Relaxed structures from a DFT study of these cases:
- an O vacancy with added N near the interface of amorphous SiO2 on amorphous InGaZnO4 (model 2)
- an O vacancy near the interface of amorphous SiO2 on amorphous InGaZnO4 (model 2)

They can include metastable forms and reference structures, such as a clean host or a free molecule. Learned potentials proposed many of the starting structures, and made any amorphous part.

A periodic cell (Ga20In20NO149Si35Zn20, net moment 1 μB), relaxed in HSE06:
245
Lattice="11 0 0 0 11 0 0 0 26.7144" pbc="T T T"
O 6.948 1.406 0.138
In 8.342 5.69 0.051
In 10.995 9.049 0.08
O 3.532 9.072 0.132
Zn 9.008 1.152 0.211
O 7.222 3.899 0.533
Zn 10.706 3.515 0.624
O 6.723 6.872 0.735
Zn 5.874 0.099 0.945
O 6.819 9.441 0.911
O 9.746 10.562 0.988
Ga 2.543 10.543 1.11
Zn 2.679 7.586 1.232
O 9.781 7.87 1.353
Zn 2.333 2.587 1.735
O 3.98 6.277 1.711
O 4.228 0.035 1.805
O 9.494 2.401 1.751
O 1.463 9.19 1.813
O 0.98 4.087 2.031
O 9.055 5.337 2.056
O 1.632 0.873 2.158
Zn 10.725 6.547 2.331
In 8.512 9.247 2.273
Zn 10.556 0.763 2.434
In 7.9 3.436 2.597
In 5.745 6.671 2.592
O 1.505 6.849 2.943
O 3.509 3.364 2.98
In 2.865 5.286 3.203
O 6.602 2.037 3.398
O 7.472 7.655 3.452
Ga 4.555 10.286 3.487
O 8.926 10.832 3.54
O 6.762 5.088 3.639
Ga 1.632 8.607 3.639
O 3.528 8.782 3.73
In 0.09 3.642 3.84
Ga 8.5 5.996 3.799
O 6.353 10.21 3.771
Zn 4.801 2.421 4.024
O 0.155 1.665 4.229
Zn 1.908 0.842 4.269
Ga 7.356 0.68 4.428
O 9.155 4.067 4.375
O 4.448 6.286 4.419
O 10.079 6.712 4.403
O 3.854 0.646 4.515
O 0.916 10.028 4.618
Zn 10.085 0.126 5.147
O 1.549 4.675 5.087
Zn 6.882 8.7 5.118
Ga 5.741 5.168 5.323
Ga 3.714 7.741 5.456
O 1.783 7.806 5.544
O 4.568 3.685 5.594
O 8.617 1.357 5.651
O 5.026 9.033 5.973
Ga 2.773 3.655 6.144
In 0.248 6.374 6.106
O 6.633 6.742 6.134
O 8.303 9.585 6.108
O 6.165 0.975 6.247
O 2.347 1.849 6.282
In 9.014 3.256 6.39
O 7.055 4.243 6.39
In 4.309 0.083 6.529
Ga 1.093 9.514 6.466
O -0.001 0.007 6.92
O 3.944 6.713 7.032
O 9.553 5.326 7.078
Zn 6.152 2.711 7.24
Zn 7.852 0.404 7.292
Ga 7.744 5.813 7.307
O 2.692 9.912 7.274
Ga 0.883 1.526 7.413
O 10.855 3.039 7.39
O 10.866 8.36 7.443
Zn 5.546 7.759 7.496
Ga 9.043 8.858 7.582
O 2.797 4.153 7.899
O 8.039 2.294 8.138
O 1.036 6.125 8.166
O 8.22 7.404 8.333
Ga 2.936 5.991 8.36
O 4.412 0.631 8.603
Zn 10.913 4.557 8.6
O 8.357 10.133 8.791
Zn 3.318 2.54 8.885
O 5.38 3.096 8.957
O 7.181 5.275 9.042
O 1.639 1.496 9.094
O 5.415 8.761 9.057
Ga 0.634 7.842 9.227
In 3.541 9.726 9.18
O 2.54 7.769 9.548
Ga 8.596 2.717 9.818
O 4.146 5.801 9.79
Ga 8.682 6.211 9.818
Ga 5.625 4.682 9.861
Zn 9.805 10.593 10.032
O 9.48 4.41 10.136
O 0.465 9.587 10.053
O 9.948 1.526 10.195
O 10.3 7.095 10.235
In 7.007 8.995 10.31
In 5.321 1.399 10.383
Ga 0.678 1.999 10.55
O 3.733 2.669 10.859
O 1.042 3.791 10.933
O 7.355 2.167 11.111
Ga 3.672 7.092 11.139
O 3.441 10.559 11.063
O 7.851 7.169 11.176
O 6.076 10.676 11.3
O 8.701 9.755 11.533
Ga 2.742 3.887 11.709
N 5.981 4.76 11.729
In 1.536 10.097 11.749
Zn 10.558 4.668 11.941
O 5.262 7.917 11.871
O 0.913 1.092 12.121
In 9.629 7.957 12.243
O 3.077 5.649 12.257
O 2.666 8.242 12.286
In 7.626 0.419 12.435
In 4.359 9.67 12.748
Zn 6.864 3.391 12.754
O 10.754 6.319 12.837
In 6.641 6.485 12.787
Zn 1.425 7.068 13.211
O 0.286 9.056 13.317
O 6.216 1.797 13.528
O 2.616 3.417 13.483
O 10.349 3.431 13.636
O 8.092 4.701 13.597
O 8.13 7.595 13.836
O 2.424 10.476 13.803
O 8.937 0.642 13.899
In 0.969 2.099 13.905
O 5.554 10.453 14.202
In 3.456 5.097 14.302
O 5.258 6.247 14.449
Si 1.123 9.851 14.495
Si 9.185 4.048 14.615
Si 5.616 0.955 14.784
O 0.155 0.059 15.012
O 2.163 6.52 15.09
Si 9.519 10.931 15.184
O 4.178 1.543 15.254
Si 8.159 8.074 15.381
O 9.018 9.425 15.398
O 8.328 2.97 15.477
O 4.021 8.242 15.678
O 1.654 2.439 15.751
O 9.888 4.951 15.791
Si 5.293 7.247 15.753
O 6.599 8.154 15.835
O 1.43 8.918 15.769
O 6.601 1.092 16.076
Si 2.511 7.773 16.077
Si 3.178 2.41 16.153
O 3.876 3.99 16.177
O 9.18 0.723 16.541
Si 7.984 1.8 16.527
O 8.821 7.142 16.496
O 5.098 6.22 16.989
Si 9.411 5.78 17.099
Si 4.664 4.737 17.445
O 2.516 7.492 17.649
O 3.19 1.95 17.688
O 5.938 3.881 17.843
O 8.282 4.997 17.947
O 7.949 2.363 18.038
O 10.559 6.175 18.167
O 0.771 0.778 18.422
Si 7.402 3.787 18.532
O 3.662 4.814 18.679
Si 2.041 1.763 18.799
Si 2.569 7.905 19.21
O 1.421 3.175 19.276
O 9.89 9.771 19.261
O 2.988 9.441 19.452
Si 10.874 0.047 19.57
Si 10.856 6.54 19.724
O 1.131 7.518 19.805
O 2.914 1.064 19.974
O 3.651 7.038 20.015
O 7.338 3.834 20.136
Si 3.803 5.45 20.168
O 9.941 1.129 20.353
O 9.693 7.425 20.44
O 0.127 5.135 20.502
Si 2.573 10.59 20.526
Si 9.306 8.989 20.602
O 0.977 10.506 20.638
Si 1.266 3.988 20.666
O 5.257 5.249 20.76
O 2.653 4.745 21.042
O 7.716 9.055 20.96
Si 6.491 4.439 21.376
Si 9.411 0.588 21.793
O 0.995 2.869 21.796
O 9.835 9.978 21.833
O 7.793 0.537 21.901
O 3.217 10.449 21.969
O 7.37 5.461 22.226
Si 7.269 10.011 22.224
O 5.868 3.247 22.262
O 5.679 9.881 22.313
O 10.051 1.517 22.94
Si 4.421 10.599 23.008
Si 0.467 2.27 23.189
O 4.864 1.103 23.367
O 9.629 4.991 23.403
O 8.816 7.395 23.366
Si 8.265 5.872 23.502
Si 5.298 2.625 23.615
O 7.865 9.722 23.711
O 1.386 1.227 24.036
O 3.948 3.361 24.181
O 0.472 3.487 24.233
O 0.942 6.009 24.295
Si 8.882 8.649 24.389
O 3.925 9.905 24.364
Si 10.778 4.9 24.505
O 6.445 2.798 24.754
O 3.221 7.358 24.801
O 7.533 5.613 24.886
O 10.314 9.149 24.857
Si 2.063 6.387 25.396
Si 4.014 8.659 25.372
O 5.591 8.306 25.47
Si 1.205 1.286 25.661
Si 3.459 3.531 25.709
O 8.172 8.151 25.788
O 2.774 4.976 25.909
O 10.215 4.912 26.044
O 10.785 1.842 26.19
O 2.368 2.39 26.253
O 1.542 10.833 26.27
Si 6.344 2.866 26.373
Si 6.757 8.219 26.55
O 1.318 7.158 26.599
O 4.748 3.167 26.663

A periodic cell (Ga20In20NO149Si35Zn20, charge -1), relaxed in HSE06:
245
Lattice="11 0 0 0 11 0 0 0 26.7144" pbc="T T T"
O 6.953 1.404 0.133
In 8.346 5.693 0.061
In 10.994 9.047 0.081
O 3.526 9.063 0.119
Zn 9.013 1.15 0.215
O 7.222 3.901 0.536
Zn 10.705 3.514 0.636
O 6.715 6.875 0.722
O 6.829 9.448 0.905
Zn 5.892 0.112 0.98
O 9.75 10.559 0.991
Ga 2.544 10.535 1.106
Zn 2.677 7.575 1.231
O 9.771 7.867 1.341
O 9.487 2.396 1.744
O 3.981 6.267 1.702
O 4.231 0.018 1.801
Zn 2.335 2.577 1.755
O 1.459 9.183 1.801
O 0.979 4.064 2.042
O 1.637 0.862 2.149
O 9.054 5.332 2.051
Zn 10.711 6.555 2.347
In 8.511 9.248 2.286
Zn 10.551 0.76 2.445
In 7.899 3.428 2.611
In 5.742 6.662 2.589
O 3.545 3.37 2.948
O 1.509 6.843 2.916
In 2.862 5.277 3.207
O 6.593 2.03 3.397
O 7.473 7.65 3.435
Ga 4.559 10.273 3.488
O 8.915 10.845 3.543
O 6.756 5.083 3.633
Ga 1.63 8.591 3.635
O 3.526 8.771 3.715
Ga 8.498 5.982 3.809
O 6.359 10.215 3.761
In 0.085 3.635 3.862
Zn 4.795 2.421 4.04
O 0.156 1.65 4.215
Zn 1.906 0.821 4.276
O 9.145 4.064 4.367
O 4.443 6.284 4.406
O 10.085 6.718 4.374
O 3.859 0.637 4.505
Ga 7.341 0.696 4.471
O 0.913 10.014 4.603
O 1.556 4.666 5.068
Zn 6.89 8.701 5.106
Zn 10.061 0.119 5.152
Ga 5.726 5.166 5.325
Ga 3.708 7.737 5.452
O 1.777 7.786 5.53
O 4.532 3.696 5.598
O 8.63 1.391 5.669
O 5.021 9.033 5.954
Ga 2.749 3.648 6.149
In 0.192 6.375 6.136
O 6.638 6.762 6.087
O 8.311 9.589 6.09
O 6.176 0.985 6.231
O 2.357 1.834 6.249
In 9.032 3.299 6.444
O 7.023 4.246 6.383
In 4.316 0.076 6.523
Ga 1.081 9.485 6.456
O 10.995 10.985 6.898
O 9.499 5.354 6.98
O 3.976 6.686 7.01
O 2.687 9.889 7.248
Zn 7.873 0.438 7.32
Zn 6.161 2.721 7.276
O 10.928 3.055 7.33
Ga 7.736 5.845 7.279
Ga 0.892 1.491 7.376
O 10.839 8.35 7.431
Zn 5.574 7.757 7.472
Ga 9.016 8.861 7.588
O 2.686 4.162 7.924
O 1.064 6.161 8.121
O 8.039 2.324 8.156
Ga 2.962 6.065 8.376
O 8.198 7.413 8.35
O 4.45 0.568 8.578
Zn 0.614 4.307 8.667
O 8.335 10.14 8.781
Zn 3.308 2.563 8.947
O 1.664 1.463 9.042
O 5.316 3.094 8.964
O 7.114 5.314 8.982
O 5.398 8.716 9.046
Ga 0.594 7.801 9.232
In 3.531 9.688 9.159
O 2.526 7.745 9.545
O 4.137 5.772 9.8
Ga 8.663 6.107 9.834
Ga 8.595 2.676 9.87
Ga 5.668 4.674 9.889
O 9.965 1.478 10.144
O 0.433 9.541 10.061
Zn 9.771 10.559 10.054
O 10.27 7.024 10.227
In 6.973 8.883 10.332
In 5.306 1.303 10.374
O 9.145 4.367 10.428
Ga 0.694 2.033 10.493
O 0.866 3.85 10.551
O 3.658 2.477 10.905
O 3.427 10.529 11.028
O 7.314 2.005 11.075
Ga 3.653 7.058 11.168
O 7.803 7.068 11.187
O 6.03 10.561 11.319
O 8.667 9.673 11.529
In 1.523 10.108 11.734
N 5.665 4.58 11.801
Zn 10.591 4.686 11.809
Ga 3.814 3.963 11.913
O 5.259 7.852 11.867
O 0.942 1.137 12.064
O 3.006 5.678 12.304
In 9.581 7.888 12.256
O 2.667 8.263 12.283
In 7.56 0.319 12.466
Zn 6.928 3.345 12.634
In 6.582 6.302 12.75
In 4.37 9.645 12.717
O 10.748 6.294 12.833
Zn 1.412 7.067 13.162
O 0.296 9.058 13.313
O 6.205 1.784 13.505
O 3.011 3.398 13.505
O 10.461 3.462 13.592
O 8.105 4.62 13.586
In 1.185 2.232 13.745
O 8.069 7.505 13.831
O 2.418 10.519 13.77
O 8.89 0.591 13.897
O 5.561 10.443 14.189
In 3.418 5.197 14.375
O 5.259 6.273 14.487
Si 1.124 9.887 14.477
Si 9.264 4.018 14.567
Si 5.627 0.952 14.768
O 0.145 0.069 15.001
O 2.111 6.577 15.133
Si 9.525 10.888 15.161
O 4.195 1.507 15.29
O 9.058 9.357 15.332
Si 8.152 8.035 15.354
O 8.475 2.915 15.472
O 1.698 2.546 15.646
O 4.028 8.263 15.705
O 9.926 4.958 15.752
Si 5.31 7.279 15.776
O 1.463 8.998 15.782
O 6.611 8.191 15.862
O 6.619 1.119 16.051
Si 3.205 2.451 16.112
Si 2.507 7.83 16.095
O 3.918 4.015 16.199
O 9.154 0.621 16.549
Si 8.029 1.769 16.502
O 8.794 7.108 16.494
O 5.118 6.256 17.026
Si 9.445 5.765 17.067
Si 4.705 4.759 17.456
O 3.139 1.974 17.643
O 2.513 7.529 17.667
O 5.985 3.907 17.838
O 7.971 2.338 18.018
O 8.364 4.955 17.956
O 10.591 6.195 18.138
O 0.748 0.798 18.406
Si 7.446 3.767 18.519
O 3.7 4.808 18.693
Si 2.021 1.783 18.771
Si 2.575 7.916 19.228
O 1.405 3.191 19.265
O 9.889 9.777 19.251
O 3 9.449 19.481
Si 10.863 0.061 19.555
Si 10.861 6.549 19.7
O 1.135 7.527 19.823
O 2.907 1.084 19.938
O 3.654 7.037 20.027
O 7.349 3.821 20.127
Si 3.814 5.449 20.177
O 9.924 1.134 20.345
O 9.688 7.428 20.414
O 0.124 5.146 20.49
Si 2.57 10.621 20.518
Si 9.303 8.991 20.587
O 0.973 10.534 20.625
Si 1.26 3.998 20.658
O 5.262 5.246 20.788
O 7.714 9.056 20.948
O 2.651 4.746 21.039
Si 6.506 4.425 21.37
Si 9.407 0.586 21.786
O 0.985 2.875 21.786
O 9.833 9.977 21.82
O 7.788 0.533 21.897
O 3.216 10.51 21.964
O 7.386 5.443 22.224
Si 7.263 10.007 22.214
O 5.887 3.229 22.256
O 5.672 9.881 22.299
O 10.048 1.516 22.931
Si 4.423 10.606 23.006
Si 0.466 2.269 23.181
O 4.892 1.095 23.392
O 9.641 4.989 23.4
O 8.819 7.392 23.358
Si 8.275 5.865 23.501
Si 5.317 2.623 23.618
O 7.862 9.714 23.699
O 1.382 1.221 24.025
O 3.962 3.359 24.174
O 0.477 3.482 24.227
O 0.953 6 24.286
O 3.912 9.89 24.343
Si 8.881 8.645 24.382
Si 10.787 4.896 24.507
O 6.464 2.807 24.754
O 3.236 7.344 24.79
O 7.548 5.61 24.886
O 10.312 9.148 24.852
Si 2.073 6.38 25.389
Si 4.015 8.653 25.364
O 5.596 8.321 25.461
Si 1.207 1.283 25.654
Si 3.465 3.522 25.703
O 8.169 8.151 25.778
O 2.781 4.968 25.898
O 10.222 4.907 26.042
O 10.788 1.842 26.183
O 2.374 2.382 26.236
O 1.544 10.829 26.26
Si 6.353 2.866 26.375
Si 6.759 8.226 26.547
O 1.324 7.156 26.583
O 4.753 3.157 26.654

A periodic cell (Ga20In20NO149Si35Zn20, charge -1), relaxed in HSE06:
245
Lattice="11 0 0 0 11 0 0 0 26.7144" pbc="T T T"
O 6.92 1.39 0.13
In 8.308 5.674 0.068
In 10.979 9.039 0.113
O 3.506 9.102 0.103
Zn 8.983 1.141 0.221
O 7.193 3.883 0.53
Zn 10.666 3.509 0.646
O 6.701 6.875 0.743
O 6.802 9.44 0.935
Zn 5.858 0.1 0.978
O 9.727 10.556 1.007
Ga 2.518 10.562 1.119
Zn 2.676 7.607 1.239
O 9.761 7.868 1.389
O 9.444 2.393 1.749
O 3.966 6.296 1.726
O 4.206 0.03 1.82
Zn 2.282 2.603 1.766
O 1.453 9.195 1.814
O 0.919 4.089 2.061
O 9.004 5.33 2.079
O 1.607 0.879 2.173
In 8.489 9.246 2.308
Zn 10.691 6.529 2.37
Zn 10.52 0.771 2.456
In 7.864 3.431 2.62
In 5.728 6.668 2.62
O 1.482 6.856 2.939
O 3.498 3.393 2.953
In 2.845 5.305 3.23
O 6.562 2.036 3.412
O 7.449 7.649 3.48
Ga 4.525 10.293 3.509
O 8.88 10.849 3.553
O 6.726 5.083 3.683
Ga 1.601 8.605 3.65
O 3.493 8.792 3.744
Ga 8.464 5.979 3.844
O 6.321 10.219 3.801
In 0.051 3.653 3.889
Zn 4.762 2.442 4.038
O 0.104 1.665 4.224
Zn 1.867 0.849 4.311
O 9.103 4.06 4.406
O 4.425 6.304 4.431
O 10.061 6.677 4.425
O 3.83 0.659 4.531
Ga 7.311 0.698 4.479
O 0.876 10.028 4.614
O 1.511 4.691 5.097
Zn 6.854 8.691 5.149
Zn 10.031 0.11 5.161
Ga 5.694 5.171 5.378
Ga 3.675 7.751 5.472
O 4.498 3.708 5.575
O 1.741 7.803 5.551
O 8.593 1.372 5.684
O 5.002 9.03 5.979
Ga 2.722 3.659 6.148
O 8.302 9.557 6.098
O 2.261 1.864 6.239
In 0.183 6.375 6.176
O 6.596 6.726 6.189
O 6.154 1.001 6.29
In 8.967 3.282 6.446
In 4.315 0.074 6.533
O 6.971 4.229 6.483
Ga 1.055 9.507 6.468
O 10.959 10.998 6.912
O 3.912 6.709 7.029
O 9.473 5.332 7.131
O 2.668 9.921 7.246
Zn 7.848 0.416 7.332
Ga 0.823 1.53 7.401
Zn 6.138 2.705 7.425
O 10.831 3.069 7.41
Ga 7.651 5.785 7.424
O 10.829 8.34 7.446
Zn 5.501 7.757 7.534
Ga 8.992 8.836 7.605
O 2.79 4.13 7.907
O 8.024 2.306 8.184
O 1.029 6.106 8.194
Ga 2.937 5.968 8.368
O 8.162 7.398 8.385
O 4.367 0.692 8.58
Zn 10.959 4.517 8.729
O 8.338 10.139 8.779
Zn 3.285 2.501 8.862
O 5.397 8.856 9.025
O 1.582 1.457 9.065
O 5.388 3.116 9.154
O 7.106 5.285 9.202
Ga 0.62 7.854 9.243
In 3.496 9.769 9.166
O 2.527 7.812 9.525
O 4.169 5.849 9.77
Ga 8.557 2.738 9.877
Ga 8.672 6.216 9.866
O 0.461 9.614 10.024
Zn 9.771 10.582 10.035
O 9.905 1.521 10.214
O 9.444 4.423 10.177
Ga 5.578 4.683 10.169
O 10.293 7.11 10.249
In 6.92 8.979 10.395
In 5.211 1.392 10.475
Ga 0.647 1.985 10.531
O 3.536 2.589 10.829
O 0.945 3.813 10.821
O 3.452 10.602 11.05
Ga 3.649 7.145 11.091
O 7.338 2.215 11.172
O 7.871 7.182 11.226
O 6.065 10.717 11.343
O 8.663 9.764 11.522
Ga 2.648 3.93 11.61
In 1.535 10.119 11.732
O 5.273 7.952 11.804
Zn 10.514 4.678 11.988
O 0.916 1.115 12.108
N 5.579 4.778 12.102
O 2.822 5.734 12.082
In 9.648 7.996 12.287
O 2.676 8.289 12.293
In 7.663 0.463 12.444
Zn 6.811 3.447 12.774
In 6.711 6.433 12.794
In 4.348 9.67 12.76
O 10.753 6.341 12.865
Zn 1.515 6.909 13.19
O 0.244 9.165 13.237
O 2.667 3.48 13.39
O 6.283 1.779 13.561
O 10.399 3.394 13.636
O 8.173 4.684 13.598
O 2.426 10.508 13.794
O 8.968 0.529 13.939
In 1.086 2.125 13.879
In 3.921 5.069 13.869
O 8.146 7.641 13.87
O 5.538 10.441 14.217
O 5.429 6.408 14.491
Si 1.133 9.826 14.456
Si 9.238 4.004 14.623
Si 5.638 0.939 14.79
O 2.477 6.42 14.929
O 0.22 0.018 15.097
O 4.207 1.569 15.221
Si 9.586 10.88 15.236
Si 8.204 8.075 15.426
O 8.367 2.931 15.483
O 9.162 9.354 15.505
O 1.445 8.738 15.597
O 1.719 2.507 15.72
O 4.082 8.32 15.727
O 9.953 4.888 15.81
Si 5.378 7.358 15.81
O 6.674 8.283 15.94
Si 2.6 7.672 15.951
O 6.614 1.061 16.093
Si 3.252 2.509 16.101
O 4.014 4.035 16.076
Si 8.003 1.762 16.531
O 8.783 7.035 16.495
O 9.201 0.689 16.573
O 5.183 6.287 17.014
Si 9.464 5.727 17.103
Si 4.739 4.778 17.366
O 2.5 7.42 17.543
O 3.242 2.045 17.645
O 6.018 3.935 17.802
O 7.948 2.316 18.049
O 8.411 4.923 18.023
O 10.618 6.192 18.14
O 0.823 0.805 18.367
Si 7.442 3.755 18.539
O 3.725 4.799 18.606
Si 2.099 1.79 18.741
Si 2.608 7.887 19.082
O 9.929 9.797 19.226
O 1.455 3.172 19.275
O 3.017 9.434 19.315
Si 10.929 0.068 19.514
Si 10.914 6.555 19.692
O 1.195 7.523 19.757
O 2.978 1.049 19.891
O 3.711 7.049 19.895
O 7.335 3.782 20.148
Si 3.856 5.463 20.077
O 10.009 1.15 20.317
O 9.763 7.45 20.421
Si 2.632 10.566 20.417
O 0.174 5.154 20.487
Si 1.319 4.012 20.646
Si 9.367 9.013 20.573
O 1.036 10.503 20.565
O 5.296 5.276 20.715
O 7.78 9.068 20.949
O 2.709 4.78 20.979
Si 6.488 4.431 21.362
Si 9.47 0.609 21.752
O 1.067 2.92 21.812
O 9.9 10.003 21.802
O 7.851 0.551 21.87
O 3.29 10.396 21.856
O 7.371 5.439 22.229
Si 7.331 10.027 22.207
O 5.819 3.271 22.26
O 5.743 9.894 22.309
O 10.092 1.551 22.898
Si 4.441 10.581 22.95
Si 0.502 2.301 23.181
O 4.832 1.099 23.32
O 9.619 4.987 23.421
O 8.795 7.388 23.379
Si 8.251 5.862 23.51
Si 5.26 2.619 23.602
O 7.926 9.747 23.698
O 1.391 1.243 24.044
O 3.91 3.341 24.187
O 0.474 3.499 24.247
O 0.925 6.018 24.314
O 3.916 9.88 24.295
Si 8.886 8.641 24.401
Si 10.767 4.904 24.525
O 6.409 2.777 24.745
O 3.215 7.355 24.804
O 7.515 5.607 24.894
O 10.325 9.108 24.88
Si 2.055 6.392 25.407
Si 3.999 8.672 25.353
O 5.578 8.329 25.478
Si 1.179 1.298 25.667
Si 3.434 3.527 25.718
O 8.151 8.168 25.795
O 2.768 4.98 25.913
O 10.193 4.912 26.06
O 10.751 1.846 26.187
O 2.332 2.404 26.27
O 1.517 10.848 26.278
Si 6.318 2.85 26.366
O 1.316 7.161 26.612
Si 6.74 8.226 26.564
O 4.725 3.154 26.662

A periodic cell (Ga20In20NO149Si35Zn20, charge +4, net moment 1 μB), relaxed in HSE06:
245
Lattice="11 0 0 0 11 0 0 0 26.7144" pbc="T T T"
In 8.284 5.584 0.035
O 1.346 6.923 0.01
In 0.025 8.992 0.005
O 6.91 1.32 0.139
O 3.535 9.08 0.052
Zn 8.902 1.051 0.192
Zn 10.578 3.342 0.529
O 7.158 3.828 0.597
O 6.741 6.837 0.71
Zn 5.82 0.004 0.909
O 6.758 9.35 0.931
Ga 2.539 10.494 1.046
O 9.698 10.475 1.045
Zn 2.796 7.614 1.169
O 9.889 7.707 1.208
Zn 2.26 2.63 1.566
Zn 0.042 6.174 1.607
O 9.423 2.285 1.757
O 3.974 6.284 1.786
O 1.521 9.099 1.79
O 4.197 10.947 1.834
O 0.83 4.106 1.883
O 1.602 0.861 2.045
O 9.059 5.284 2.052
In 8.527 8.961 2.14
Zn 10.586 0.737 2.358
In 7.886 3.401 2.63
In 5.787 6.623 2.564
O 3.259 3.351 3.003
O 1.324 6.697 3.047
In 2.859 5.331 3.29
O 9.093 10.585 3.342
O 6.458 2.08 3.432
O 7.459 7.631 3.43
Ga 4.492 10.201 3.509
O 6.79 5.076 3.64
Ga 1.556 8.458 3.614
In 0.146 3.558 3.758
Ga 8.609 5.992 3.756
O 3.462 8.716 3.845
Zn 4.617 2.425 3.931
O 6.291 10.191 3.895
Zn 1.858 0.631 4.046
O 0.192 1.584 4.223
O 9.238 4.005 4.366
O 3.749 0.597 4.508
O 4.408 6.249 4.505
Ga 6.993 0.761 4.586
O 0.861 9.895 4.581
O 9.785 6.853 4.808
Zn 10.045 0.045 5.067
Zn 6.875 8.629 5.146
O 1.513 4.555 5.163
Ga 5.752 5.127 5.277
O 8.53 1.243 5.491
O 4.551 3.636 5.593
O 1.729 7.704 5.644
Ga 3.669 7.688 5.572
In 0.209 6.201 6.081
O 6.587 6.715 6.14
Ga 2.785 3.621 6.231
O 4.968 8.98 6.153
O 8.253 9.58 6.171
O 6.048 0.919 6.283
In 9.039 3.134 6.333
O 7.069 4.184 6.323
Ga 1.004 9.382 6.447
In 4.156 0.057 6.542
O 2.546 1.791 6.644
O 10.94 10.928 6.829
Zn 6.093 2.704 7.088
O 9.505 5.12 7.153
Ga 7.758 5.755 7.214
O 3.891 6.641 7.2
Zn 7.798 0.297 7.277
O 2.566 9.873 7.309
Ga 0.869 1.356 7.434
O 10.846 2.867 7.436
Zn 5.544 7.644 7.587
O 10.811 8.401 7.64
Ga 8.978 8.794 7.629
O 2.808 4.112 7.999
O 7.993 2.159 8.064
O 0.905 6.036 8.142
O 8.203 7.289 8.317
Ga 2.758 5.944 8.434
Zn 10.831 4.44 8.609
O 4.434 0.389 8.733
Zn 3.223 2.262 8.748
O 5.288 2.97 8.809
O 6.887 5.354 8.948
O 8.179 10.012 8.87
In 3.471 9.572 9.125
O 1.572 1.171 9.156
Ga 0.469 7.677 9.28
O 5.17 8.311 9.357
Ga 5.367 4.614 9.54
O 2.388 7.606 9.585
Ga 8.566 2.588 9.74
Ga 8.481 6.102 9.814
O 9.264 4.318 10.095
Zn 9.587 10.558 10.118
O 9.937 1.45 10.188
O 3.78 5.453 10.163
In 5.386 1.462 10.346
O 10.21 6.772 10.262
In 6.807 8.945 10.446
Ga 0.648 2.024 10.462
O 0.076 9.285 10.504
O 0.993 3.869 10.637
O 3.611 2.494 10.753
O 7.356 2.075 11.077
Ga 3.658 7.443 11.146
Ga 2.811 4.057 11.221
O 7.736 7.084 11.214
O 3.208 9.46 11.224
O 5.823 10.708 11.405
N 5.858 4.333 11.512
O 8.457 9.728 11.604
Zn 10.577 4.915 11.683
In 1.383 10.229 11.807
O 1.064 1.25 12.078
O 5.299 8.012 12.112
In 9.658 8.03 12.094
O 5.346 5.029 12.386
In 7.454 0.312 12.643
O 2.83 6.729 12.596
Zn 7.372 3.311 12.701
O 10.614 6.399 12.869
O 2.594 4.008 13.028
In 4.501 9.795 12.958
In 6.816 6.689 13.068
O 8.106 4.925 13.439
O 0.555 9.029 13.424
O 6.283 2.011 13.51
O 10.358 3.69 13.479
Zn 1.175 7.066 13.619
O 9.099 0.774 13.688
In 1.085 2.545 13.67
O 2.635 10.444 13.724
O 8.306 7.849 13.901
In 3.52 5.445 14.197
O 5.834 10.691 14.236
Si 9.262 4.351 14.513
O 5.398 6.422 14.581
Si 1.325 9.965 14.564
O 0.341 0.221 14.847
Si 5.755 1.226 14.836
Si 9.695 0.191 15.051
O 4.269 1.724 15.214
O 8.365 3.245 15.289
O 2.197 6.675 15.291
O 1.855 2.91 15.426
O 9.101 9.745 15.409
Si 8.32 8.352 15.455
O 9.906 5.242 15.7
O 4.137 8.391 15.73
Si 5.434 7.426 15.891
O 6.744 8.338 15.886
O 1.628 9.16 15.903
O 6.765 1.378 16.079
Si 3.28 2.686 16.067
O 4.036 4.213 16.104
Si 2.638 7.94 16.233
O 9.42 1.115 16.327
Si 8.169 2.115 16.437
O 9.058 7.458 16.543
Si 9.504 6.015 17.1
O 5.233 6.41 17.115
O 3.073 2.116 17.527
Si 4.769 4.897 17.459
O 6.035 4.014 17.835
O 2.673 7.649 17.779
O 8.204 2.68 17.929
O 8.292 5.292 17.88
O 10.693 6.238 18.158
O 0.765 0.839 18.342
Si 7.516 4.016 18.506
O 3.705 4.902 18.64
Si 2.015 1.846 18.714
O 1.379 3.225 19.249
O 9.958 9.805 19.203
Si 2.67 7.971 19.37
Si 10.896 0.114 19.524
O 3.1 9.491 19.631
Si 10.931 6.592 19.741
O 2.976 1.146 19.806
O 1.206 7.566 19.878
O 7.469 3.965 20.108
O 3.721 7.04 20.135
Si 3.831 5.44 20.181
O 9.912 1.17 20.28
O 9.732 7.464 20.395
O 0.145 5.181 20.518
Si 9.337 9.027 20.532
Si 2.621 10.749 20.528
O 1.021 10.663 20.609
Si 1.26 4.01 20.657
O 5.271 5.141 20.751
O 7.74 9.063 20.861
O 2.669 4.722 21.02
Si 6.556 4.434 21.369
Si 9.374 0.614 21.712
O 7.758 0.534 21.811
O 0.982 2.897 21.797
O 9.844 10.018 21.766
O 3.243 10.792 21.988
Si 7.249 10.002 22.114
O 7.347 5.51 22.242
O 5.654 9.848 22.195
O 6.015 3.192 22.259
O 9.988 1.54 22.88
Si 4.481 10.62 22.973
Si 0.416 2.246 23.145
O 9.58 4.947 23.437
O 8.878 7.389 23.389
O 5.095 1.015 23.503
Si 8.257 5.894 23.505
Si 5.425 2.579 23.608
O 7.837 9.708 23.614
O 1.306 1.156 23.983
O 4.007 3.248 24.133
O 3.907 9.812 24.246
O 0.413 3.407 24.269
Si 8.86 8.688 24.343
O 0.91 5.938 24.352
Si 10.738 4.833 24.514
O 6.512 2.85 24.797
O 3.155 7.291 24.848
O 10.28 9.234 24.846
O 7.502 5.674 24.892
Si 3.995 8.61 25.287
Si 2.072 6.24 25.422
O 5.555 8.22 25.432
Si 1.133 1.179 25.591
Si 3.464 3.388 25.635
O 8.149 8.247 25.766
O 2.809 4.841 25.88
O 10.188 4.855 26.078
O 10.707 1.679 26.184
O 2.317 2.282 26.19
O 1.478 10.728 26.233
Si 6.317 2.794 26.393
Si 6.73 8.175 26.495
O 4.701 3.007 26.66
